Relaxed crystal structures

RbInGa2 (Imm2), relaxed in r2SCAN:
{"group": "Imm2", "cell": {"a": 6.466, "b": 6.719, "c": 15.552}, "sites": [["Rb", "2b", 0, 0.5, 0.252], ["Rb", "2a", 0, 0, 0.3774], ["Rb", "2a", 0, 0, 0.625], ["In", "2b", 0, 0.5, 0.7508], ["In", "4d", 0, 0.2879, 0.0251], ["Ga", "4c", 0.1905, 0, 0.1366], ["Ga", "4c", 0.2993, 0, 0.9708], ["Ga", "4d", 0, 0.1793, 0.8553]]}

CsInGa2 (Imm2), relaxed in r2SCAN:
{"group": "Imm2", "cell": {"a": 6.558, "b": 6.771, "c": 15.844}, "sites": [["Cs", "2b", 0, 0.5, 0.252], ["Cs", "2a", 0, 0, 0.3782], ["Cs", "2a", 0, 0, 0.6241], ["In", "2b", 0, 0.5, 0.7501], ["In", "4d", 0, 0.2863, 0.0238], ["Ga", "4c", 0.1896, 0, 0.1353], ["Ga", "4c", 0.2986, 0, 0.9734], ["Ga", "4d", 0, 0.179, 0.8573]]}

RbInGa2 (C2), relaxed in r2SCAN:
{"group": "C2", "cell": {"a": 9.316, "b": 9.317, "c": 9.041, "beta": 120.91}, "sites": [["Rb", "2b", 0, 0.25, 0.5], ["Rb", "4c", 0.3782, -0.0018, 0.7511], ["In", "2b", 0, 0.7451, 0.5], ["In", "4c", 0.8695, 0.1494, 0.0516], ["Ga", "4c", 0.1651, 0.8566, 0.0587], ["Ga", "4c", 0.2326, 0.0853, 0.2878], ["Ga", "4c", 0.0416, 0.9003, 0.2737]]}

RbInAl2 (C2), relaxed in r2SCAN:
{"group": "C2", "cell": {"a": 9.39, "b": 9.384, "c": 9.206, "beta": 120.48}, "sites": [["Rb", "2b", 0, 0.25, 0.5], ["Rb", "4c", 0.377, 1.0011, 0.7502], ["In", "2b", 0, 0.7502, 0.5], ["In", "4c", 0.8737, 0.1536, 0.0588], ["Al", "4c", 0.1659, 0.8643, 0.0625], ["Al", "4c", 0.2337, 0.0941, 0.2799], ["Al", "4c", 0.0392, 0.9039, 0.2717]]}

KInSn2 (Cmcm), relaxed in r2SCAN:
{"group": "Cmcm", "cell": {"a": 5.363, "b": 19.563, "c": 5.176}, "sites": [["K", "4c", 0, 0.1025, 0.25], ["Sn", "4c", 0, 0.3244, 0.25], ["Sn", "4c", 0, 0.4703, 0.25], ["In", "4c", 0, 0.7525, 0.25]]}
